Relaxed structures: P6/mmm MgB2(0001) on P63mc CdS(10-10)

7 cells of MgB2(0001) on 2 of CdS(10-10), with [1-540] along [1-21-3]; the film is strained by +2.2% and −3.8% in the plane and +0.4% along its normal. The learned potential PET-MAD placed the film on the substrate, for up to three pairs of terminations. DFT then relaxed up to 6 Å on each side of the interface, with the rest of the substrate held and the rest of the film rigid, and the same atoms of each slab alone.

The interface (56 B, 24 Cd, 28 Mg and 24 S atoms), relaxed in r2SCAN+rVV10:
132
Lattice="4.1492 6.7608 0 -4.1492 6.7608 0 0 0 48" pbc="T T F"
S -2.075 4.019 7.156
S 2.075 4.019 7.156
Cd -2.071 6.305 7.907
Cd 2.078 6.305 7.907
Cd 0 3.365 8.396
Cd 0 10.125 8.396
S 0.002 0.775 8.544
S 0.002 7.536 8.544
S 0 4.176 10.861
S 0 10.937 10.861
Cd 0 6.713 10.964
Cd 0 13.474 10.964
Cd -2.075 3.383 12.088
Cd 2.075 3.383 12.088
S -2.075 7.603 12.088
S 2.075 7.603 12.088
S -2.075 4.223 14.483
S 2.075 4.223 14.483
Cd -2.075 6.763 14.483
Cd 2.075 6.763 14.483
S 0 0.842 15.681
Cd 0 3.383 15.681
S 0 7.603 15.681
Cd 0 10.144 15.681
Cd 0 0.003 18.077
S 0 4.223 18.077
Cd 0 6.764 18.077
S 0 10.984 18.077
Cd -2.075 3.383 19.274
Cd 2.075 3.383 19.274
S -2.075 7.603 19.274
S 2.075 7.603 19.274
S -2.075 4.223 21.67
S 2.075 4.223 21.67
Cd -2.075 6.763 21.67
Cd 2.075 6.763 21.67
Cd -0.004 3.357 22.814
Cd -0.004 10.081 22.772
S -0.003 0.821 22.927
S -0.006 7.554 22.937
S 0.115 11.002 25.084
S 0.058 4.163 25.171
Cd -0.011 0.019 25.341
Cd -0.083 6.687 25.327
Cd -2.048 3.673 26.593
Cd 2.237 3.811 26.556
S 2.011 7.281 26.811
S -2.089 7.526 26.831
Mg 1.475 2.735 28.949
Mg 2.048 5.592 28.854
Mg -3.244 6.56 28.898
Mg -0.349 7.56 28.869
Mg 2.596 8.561 28.901
Mg 0.245 10.465 28.895
Mg -0.936 4.601 28.966
B 0.263 1.416 30.468
B -2.698 4.974 30.547
B 0.273 5.948 30.452
B -1.515 6.255 30.484
B 3.215 6.913 30.453
B 1.46 7.22 30.473
B -2.109 7.87 30.503
B 0.858 8.843 30.495
B -0.928 9.153 30.524
B -0.338 12.05 30.497
B -0.331 3.041 30.55
B 0.869 4.323 30.554
B 2.039 10.114 30.594
B -1.524 10.778 30.589
Mg 1.453 2.712 32.276
Mg -0.925 4.652 32.276
Mg 2.041 5.627 32.273
Mg -3.293 6.587 32.266
Mg -0.329 7.543 32.259
Mg 2.63 8.501 32.273
Mg 0.261 10.445 32.272
B 0.265 1.429 34.01
B -0.333 3.041 34.01
B 0.858 4.326 34.01
B -2.704 4.972 34.01
B 0.26 5.938 34.01
B -1.513 6.258 34.01
B 3.223 6.904 34.01
B 1.451 7.223 34.01
B -2.111 7.87 34.01
B 0.852 8.835 34.01
B -0.92 9.155 34.01
B 2.043 10.121 34.01
B -1.519 10.767 34.01
B -0.328 12.053 34.01
Mg 1.447 2.718 35.763
Mg -0.924 4.65 35.763
Mg 2.04 5.615 35.763
Mg -3.295 6.581 35.763
Mg -0.331 7.547 35.763
Mg 2.633 8.513 35.763
Mg 0.262 10.445 35.763
B 0.267 1.428 37.477
B -0.332 3.039 37.475
B 0.859 4.326 37.477
B -2.703 4.971 37.475
B 0.261 5.936 37.475
B -1.512 6.257 37.477
B 3.225 6.902 37.475
B 1.452 7.223 37.477
B -2.11 7.868 37.475
B 0.854 8.834 37.475
B -0.919 9.155 37.477
B 2.045 10.121 37.477
B -1.517 10.766 37.475
B -0.326 12.052 37.477
Mg 1.447 2.723 39.221
Mg -0.924 4.655 39.221
Mg 2.04 5.62 39.221
Mg -3.295 6.586 39.221
Mg -0.331 7.552 39.221
Mg 2.633 8.518 39.221
Mg 0.262 10.45 39.221
B 0.293 1.426 40.923
B -0.355 3.06 40.926
B 0.886 4.324 40.923
B -2.726 4.991 40.926
B 0.238 5.957 40.926
B -1.485 6.255 40.923
B 3.202 6.923 40.926
B 1.479 7.221 40.923
B -2.133 7.889 40.926
B 0.831 8.855 40.926
B -0.892 9.153 40.923
B 2.071 10.118 40.923
B -1.54 10.786 40.926
B -0.3 12.05 40.923

The strained slab of P6/mmm MgB2(0001) alone (56 B and 28 Mg atoms), relaxed in r2SCAN+rVV10:
84
Lattice="4.1492 6.7608 0 -4.1492 6.7608 0 0 0 25.6" pbc="T T F"
Mg 1.449 2.716 6.676
Mg -0.922 4.647 6.676
Mg 2.042 5.613 6.676
Mg -3.293 6.579 6.676
Mg -0.329 7.545 6.676
Mg 2.635 8.51 6.676
Mg 0.264 10.442 6.676
B 0.276 1.407 8.379
B -0.342 3.059 8.379
B 0.869 4.304 8.379
B -2.713 4.99 8.379
B 0.251 5.956 8.379
B -1.502 6.236 8.379
B 3.214 6.922 8.379
B 1.462 7.202 8.379
B -2.12 7.888 8.379
B 0.843 8.854 8.379
B -0.909 9.133 8.379
B 2.054 10.099 8.379
B -1.528 10.786 8.379
B -0.316 12.031 8.379
Mg 1.449 2.716 10.147
Mg -0.922 4.647 10.147
Mg 2.041 5.613 10.147
Mg -3.293 6.579 10.147
Mg -0.329 7.545 10.147
Mg 2.634 8.511 10.147
Mg 0.263 10.442 10.147
B 0.266 1.427 11.897
B -0.333 3.039 11.898
B 0.858 4.324 11.897
B -2.704 4.971 11.898
B 0.26 5.936 11.898
B -1.513 6.256 11.897
B 3.224 6.902 11.898
B 1.451 7.222 11.897
B -2.111 7.868 11.898
B 0.853 8.834 11.898
B -0.92 9.153 11.897
B 2.044 10.119 11.897
B -1.518 10.766 11.898
B -0.327 12.051 11.897
Mg 1.448 2.716 13.65
Mg -0.923 4.648 13.65
Mg 2.041 5.614 13.65
Mg -3.294 6.58 13.65
Mg -0.33 7.546 13.65
Mg 2.633 8.511 13.65
Mg 0.262 10.443 13.65
B 0.267 1.427 15.365
B -0.331 3.038 15.363
B 0.86 4.324 15.365
B -2.702 4.969 15.363
B 0.262 5.935 15.363
B -1.511 6.256 15.365
B 3.225 6.901 15.363
B 1.452 7.221 15.365
B -2.109 7.867 15.363
B 0.854 8.832 15.363
B -0.919 9.153 15.365
B 2.045 10.119 15.365
B -1.517 10.764 15.363
B -0.326 12.051 15.365
Mg 1.448 2.721 17.108
Mg -0.923 4.653 17.108
Mg 2.041 5.619 17.108
Mg -3.294 6.585 17.108
Mg -0.33 7.55 17.108
Mg 2.633 8.516 17.108
Mg 0.262 10.448 17.108
B 0.294 1.425 18.811
B -0.354 3.058 18.814
B 0.886 4.322 18.811
B -2.725 4.99 18.814
B 0.238 5.956 18.814
B -1.485 6.254 18.811
B 3.202 6.921 18.814
B 1.479 7.22 18.811
B -2.132 7.887 18.814
B 0.831 8.853 18.814
B -0.892 9.151 18.811
B 2.072 10.117 18.811
B -1.54 10.785 18.814
B -0.299 12.049 18.811

The interface (56 B, 24 Cd, 28 Mg and 24 S atoms), relaxed in r2SCAN+rVV10:
132
Lattice="4.1492 6.7608 0 -4.1492 6.7608 0 0 0 48" pbc="T T F"
S -2.075 4.019 7.33
S 2.075 4.019 7.33
Cd -2.071 6.305 8.082
Cd 2.078 6.305 8.082
Cd 0 3.365 8.57
Cd 0 10.125 8.57
S 0.002 0.775 8.718
S 0.002 7.536 8.718
S 0 4.176 11.035
S 0 10.937 11.035
Cd 0 6.713 11.138
Cd 0 13.474 11.138
Cd -2.075 3.383 12.262
Cd 2.075 3.383 12.262
S -2.075 7.603 12.262
S 2.075 7.603 12.262
S -2.075 4.223 14.657
S 2.075 4.223 14.657
Cd -2.075 6.763 14.657
Cd 2.075 6.763 14.657
S 0 0.842 15.855
Cd 0 3.383 15.855
S 0 7.603 15.855
Cd 0 10.144 15.855
Cd 0 0.003 18.251
S 0 4.223 18.251
Cd 0 6.764 18.251
S 0 10.984 18.251
Cd -2.075 3.383 19.448
Cd 2.075 3.383 19.448
S -2.075 7.603 19.448
S 2.075 7.603 19.448
S -2.075 4.223 21.844
S 2.075 4.223 21.844
Cd -2.075 6.763 21.844
Cd 2.075 6.763 21.844
Cd -0.003 3.317 22.942
Cd 0 10.077 22.956
S 0.002 0.796 23.094
S -0.004 7.555 23.116
S 0.009 4.208 25.275
S 0.083 10.973 25.302
Cd -4.078 6.716 25.527
Cd 0.005 6.693 25.559
Cd 2.115 3.672 26.577
Cd -2.034 3.601 26.663
S 2.095 7.542 26.745
S -2.068 7.792 26.727
B 2.362 6.856 28.599
B -1.197 7.537 28.562
B -3.021 7.829 28.577
B 1.701 8.525 28.681
B -0.006 8.851 28.742
B -0.044 13.271 28.734
B 0.52 2.725 28.757
B -1.16 3.032 28.819
B 1.753 3.985 28.831
B -1.827 4.652 28.802
B 1.073 5.573 28.77
B -0.58 5.884 28.753
B -0.662 10.426 28.768
B 0.595 11.719 28.759
Mg -0.639 1.39 30.437
Mg -2.409 6.258 30.429
Mg 0.56 7.201 30.441
Mg -1.801 9.119 30.44
Mg -0.038 4.31 30.502
Mg 2.942 5.275 30.456
Mg 1.144 10.114 30.482
B 0.523 2.723 32.278
B -1.173 2.974 32.276
B 1.794 3.943 32.283
B -1.849 4.666 32.284
B 1.116 5.631 32.275
B -0.58 5.884 32.288
B 2.381 6.841 32.251
B -1.252 7.555 32.253
B -2.954 7.811 32.252
B 1.712 8.523 32.256
B 0.01 8.769 32.256
B -0.665 10.461 32.276
B 0.608 11.671 32.28
B -0.067 13.359 32.251
Mg -0.621 1.404 34.073
Mg -0.029 4.302 34.073
Mg 2.935 5.268 34.073
Mg -2.4 6.234 34.073
Mg 0.564 7.199 34.073
Mg -1.807 9.131 34.073
Mg 1.157 10.097 34.073
B 0.562 2.693 35.826
B -1.211 3.012 35.825
B 1.753 3.978 35.825
B -1.809 4.624 35.826
B 1.155 5.59 35.826
B -0.618 5.91 35.825
B 2.345 6.876 35.825
B -1.216 7.522 35.826
B -2.989 7.841 35.825
B 1.747 8.488 35.826
B -0.026 8.807 35.825
B -0.624 10.419 35.826
B 0.567 11.705 35.825
B -0.031 13.317 35.826
Mg -0.621 1.407 37.526
Mg -0.029 4.304 37.526
Mg 2.935 5.27 37.526
Mg -2.4 6.236 37.526
Mg 0.564 7.202 37.526
Mg -1.807 9.133 37.526
Mg 1.157 10.099 37.526
B 0.564 2.693 39.268
B -1.21 3.013 39.267
B 1.753 3.979 39.267
B -1.807 4.625 39.268
B 1.157 5.591 39.268
B -0.618 5.91 39.267
B 2.346 6.876 39.267
B -1.214 7.522 39.268
B -2.989 7.842 39.267
B 1.749 8.488 39.268
B -0.025 8.808 39.267
B -0.622 10.42 39.268
B 0.568 11.705 39.267
B -0.029 13.317 39.268
Mg -0.619 1.405 40.935
Mg -0.026 4.303 40.935
Mg 2.937 5.269 40.935
Mg -2.397 6.234 40.935
Mg 0.566 7.2 40.935
Mg -1.805 9.132 40.935
Mg 1.159 10.098 40.935

The strained slab of P6/mmm MgB2(0001) alone (56 B and 28 Mg atoms), relaxed in r2SCAN+rVV10:
84
Lattice="4.1492 6.7608 0 -4.1492 6.7608 0 0 0 25.6" pbc="T T F"
B -2.236 6.2 6.443
B 1.75 6.937 6.579
B -1.139 2.938 6.747
B -1.76 4.585 6.724
B 1.118 5.478 6.737
B -0.57 5.885 6.725
B 1.783 8.514 6.749
B 0.739 11.625 6.738
B 0.585 2.588 6.798
B 1.801 3.915 6.807
B -1.171 7.526 6.759
B -2.804 7.827 6.766
B 0.036 8.839 6.755
B -0.582 10.488 6.763
Mg -0.621 1.369 8.473
Mg 0.018 4.244 8.511
Mg 2.917 5.254 8.47
Mg -1.765 9.122 8.527
Mg 1.189 10.067 8.529
Mg 0.552 7.187 8.622
Mg -2.397 6.21 8.754
B -1.165 2.954 10.347
B 1.795 3.933 10.347
B 1.119 5.59 10.346
B -0.58 5.849 10.336
B 2.376 6.825 10.314
B 0.6 11.64 10.346
B -0.075 13.325 10.296
B 0.521 2.7 10.359
B -1.847 4.61 10.361
B -1.254 7.543 10.359
B -2.949 7.813 10.352
B 1.711 8.494 10.354
B 0.018 8.77 10.357
B -0.664 10.435 10.357
Mg -0.614 1.381 12.144
Mg -0.022 4.278 12.144
Mg 2.942 5.244 12.144
Mg -2.393 6.21 12.144
Mg 0.571 7.176 12.144
Mg -1.8 9.107 12.144
Mg 1.164 10.073 12.144
B 0.569 2.669 13.897
B -1.204 2.989 13.896
B 1.76 3.954 13.896
B -1.802 4.601 13.897
B 1.162 5.566 13.897
B -0.611 5.886 13.896
B 2.353 6.852 13.896
B -1.209 7.498 13.897
B -2.982 7.818 13.896
B 1.754 8.464 13.897
B -0.018 8.784 13.896
B -0.617 10.396 13.897
B 0.574 11.681 13.896
B -0.024 13.293 13.897
Mg -0.614 1.383 15.597
Mg -0.022 4.28 15.597
Mg 2.942 5.246 15.597
Mg -2.393 6.212 15.597
Mg 0.571 7.178 15.597
Mg -1.8 9.11 15.597
Mg 1.164 10.075 15.597
B 0.571 2.67 17.339
B -1.203 2.989 17.338
B 1.76 3.955 17.338
B -1.8 4.601 17.339
B 1.164 5.567 17.339
B -0.611 5.887 17.338
B 2.353 6.852 17.338
B -1.207 7.499 17.339
B -2.982 7.818 17.338
B 1.756 8.464 17.339
B -0.018 8.784 17.338
B -0.615 10.396 17.339
B 0.575 11.681 17.338
B -0.022 13.294 17.339
Mg -0.612 1.382 19.006
Mg -0.019 4.279 19.006
Mg 2.944 5.245 19.006
Mg -2.39 6.211 19.006
Mg 0.574 7.177 19.006
Mg -1.798 9.108 19.006
Mg 1.166 10.074 19.006
